Relaxed structures: Fm-3m LaS(100) on Fm-3m Au(111)

7 cells of LaS(100) on 16 of Au(111), with [001] along [10-1]; the film is strained by −0.9% and −1.9% in the plane and +0.6% along its normal. The learned potential PET-MAD placed the film on the substrate, for up to three pairs of terminations. DFT then relaxed up to 6 Å on each side of the interface, with the rest of the substrate held and the rest of the film rigid, and the same atoms of each slab alone.

The interface (80 Au, 28 La and 28 S atoms), relaxed in r2SCAN+rVV10:
136
Lattice="-5.8147 0 0 -2.9074 -20.1427 0 0 0 35.84" pbc="T T F"
Au -5.813 -18.467 7.041
Au -2.906 -18.467 7.041
Au -7.267 -15.949 7.041
Au -4.359 -15.949 7.041
Au -5.813 -13.431 7.041
Au -2.906 -13.431 7.041
Au -7.267 -10.913 7.041
Au -4.359 -10.913 7.041
Au -5.813 -8.396 7.041
Au -2.906 -8.396 7.041
Au -4.359 -5.878 7.041
Au -1.452 -5.878 7.041
Au -5.813 -3.36 7.041
Au -2.906 -3.36 7.041
Au -4.36 -0.842 7.041
Au -1.452 -0.842 7.041
Au -7.268 -17.629 9.468
Au -4.361 -17.629 9.468
Au -5.814 -15.111 9.468
Au -2.907 -15.111 9.468
Au -7.268 -12.593 9.468
Au -4.361 -12.593 9.468
Au -5.814 -10.075 9.468
Au -2.907 -10.075 9.468
Au -4.361 -7.558 9.468
Au -1.454 -7.558 9.468
Au -5.814 -5.04 9.468
Au -2.907 -5.04 9.468
Au -4.361 -2.522 9.468
Au -1.454 -2.522 9.468
Au -5.814 -0.004 9.468
Au -2.907 -0.004 9.468
Au -7.268 -19.303 11.839
Au -4.361 -19.303 11.839
Au -5.815 -16.786 11.839
Au -2.907 -16.786 11.839
Au -7.268 -14.268 11.839
Au -4.361 -14.268 11.839
Au -5.815 -11.75 11.839
Au -2.907 -11.75 11.839
Au -4.361 -9.232 11.839
Au -1.454 -9.232 11.839
Au -5.815 -6.714 11.839
Au -2.907 -6.714 11.839
Au -4.361 -4.196 11.839
Au -1.454 -4.196 11.839
Au -5.815 -1.679 11.839
Au -2.907 -1.679 11.839
Au -5.784 -18.475 14.201
Au -2.895 -18.471 14.227
Au -7.301 -15.964 14.222
Au -4.385 -15.953 14.224
Au -5.803 -13.448 14.232
Au -2.893 -13.428 14.204
Au -7.262 -10.931 14.214
Au -4.371 -10.901 14.179
Au -5.824 -8.41 14.205
Au -2.892 -8.377 14.161
Au -4.378 -5.861 14.165
Au -1.44 -5.889 14.2
Au -5.829 -3.369 14.205
Au -2.89 -3.346 14.172
Au -4.382 -0.841 14.183
Au -1.444 -0.849 14.211
Au -2.936 -5.068 16.547
Au -4.271 -12.444 16.628
Au -2.929 -9.965 16.566
Au -4.33 -7.517 16.554
Au -4.341 -2.624 16.573
Au -2.946 -0.171 16.592
Au -7.147 -17.792 16.653
Au -4.235 -17.639 16.721
Au -5.979 -15.184 16.694
Au -3.071 -15.012 16.671
Au -7.166 -12.562 16.726
Au -5.856 -10.003 16.76
Au -1.421 -7.519 16.763
Au -5.843 -5.073 16.772
Au -1.419 -2.613 16.776
Au -0.06 -0.091 16.752
La -5.104 -19.315 19.308
La -8.031 -16.472 19.266
La -5.124 -13.631 19.281
La -2.194 -10.772 19.331
La -5.141 -7.872 19.374
La -2.183 -4.958 19.389
La -5.142 -2.055 19.372
S -8.015 -19.335 20.001
S -5.122 -16.473 20.01
S -2.214 -13.619 20.005
S -5.107 -10.748 19.995
S -2.227 -7.861 19.983
S -5.098 -4.966 19.982
S -2.228 -2.069 19.991
S -5.121 -7.846 22.647
S -2.209 -4.967 22.645
S -5.121 -2.088 22.649
S -5.117 -19.353 22.658
S -8.027 -16.477 22.665
S -5.119 -13.6 22.662
S -2.21 -10.724 22.653
La -8.025 -19.351 22.839
La -5.119 -16.476 22.838
La -2.212 -13.602 22.838
La -5.118 -10.726 22.838
La -2.213 -7.847 22.837
La -5.117 -4.967 22.839
La -2.213 -2.086 22.839
S -8.029 -19.354 25.718
La -5.119 -19.354 25.726
La -8.026 -16.477 25.726
S -5.121 -16.477 25.718
La -5.119 -13.599 25.726
S -2.214 -13.599 25.718
S -5.121 -10.722 25.718
La -2.211 -10.722 25.726
La -5.119 -7.844 25.726
S -2.214 -7.844 25.718
S -5.121 -4.966 25.718
La -2.211 -4.967 25.726
La -5.119 -2.089 25.726
S -2.214 -2.089 25.718
La -8.029 -19.353 28.538
La -5.122 -16.476 28.538
La -2.215 -13.598 28.538
La -5.122 -10.721 28.538
La -2.215 -7.843 28.538
La -5.122 -4.966 28.538
La -2.215 -2.088 28.538
S -5.122 -19.353 28.793
S -8.029 -16.476 28.793
S -5.122 -13.598 28.793
S -2.214 -10.721 28.793
S -5.122 -7.843 28.793
S -2.214 -4.965 28.793
S -5.122 -2.088 28.793

The strained slab of Fm-3m LaS(100) alone (28 La and 28 S atoms), relaxed in r2SCAN+rVV10:
56
Lattice="-5.8147 0 0 -2.9074 -20.1427 0 0 0 22.4" pbc="T T F"
S -8.032 -19.345 6.677
S -5.124 -16.467 6.677
S -2.217 -13.589 6.677
S -5.124 -10.712 6.677
S -2.217 -7.834 6.677
S -5.124 -4.957 6.677
S -2.217 -2.079 6.677
La -5.125 -19.345 6.939
La -8.032 -16.467 6.939
La -5.124 -13.59 6.939
La -2.217 -10.712 6.939
La -5.124 -7.835 6.939
La -2.217 -4.957 6.939
La -5.124 -2.079 6.938
La -8.031 -19.346 9.723
La -5.124 -16.468 9.723
La -2.216 -13.591 9.723
La -5.124 -10.713 9.723
La -2.216 -7.836 9.723
La -5.124 -4.958 9.723
La -2.216 -2.081 9.723
S -5.123 -19.346 9.755
S -8.031 -16.468 9.755
S -5.123 -13.591 9.755
S -2.216 -10.713 9.755
S -5.123 -7.836 9.755
S -2.216 -4.958 9.755
S -5.123 -2.081 9.755
S -8.031 -19.348 12.658
La -5.122 -19.348 12.666
La -8.029 -16.47 12.666
S -5.124 -16.47 12.658
La -5.122 -13.593 12.666
S -2.217 -13.592 12.658
S -5.124 -10.715 12.658
La -2.214 -10.715 12.666
La -5.122 -7.838 12.666
S -2.217 -7.837 12.658
S -5.124 -4.96 12.658
La -2.214 -4.96 12.666
La -5.121 -2.082 12.666
S -2.217 -2.082 12.658
La -8.032 -19.347 15.478
La -5.125 -16.469 15.478
La -2.217 -13.591 15.478
La -5.125 -10.714 15.478
La -2.217 -7.837 15.478
La -5.125 -4.959 15.478
La -2.217 -2.081 15.478
S -5.124 -19.346 15.733
S -8.032 -16.469 15.733
S -5.124 -13.591 15.733
S -2.217 -10.714 15.733
S -5.124 -7.836 15.733
S -2.217 -4.959 15.733
S -5.124 -2.081 15.733
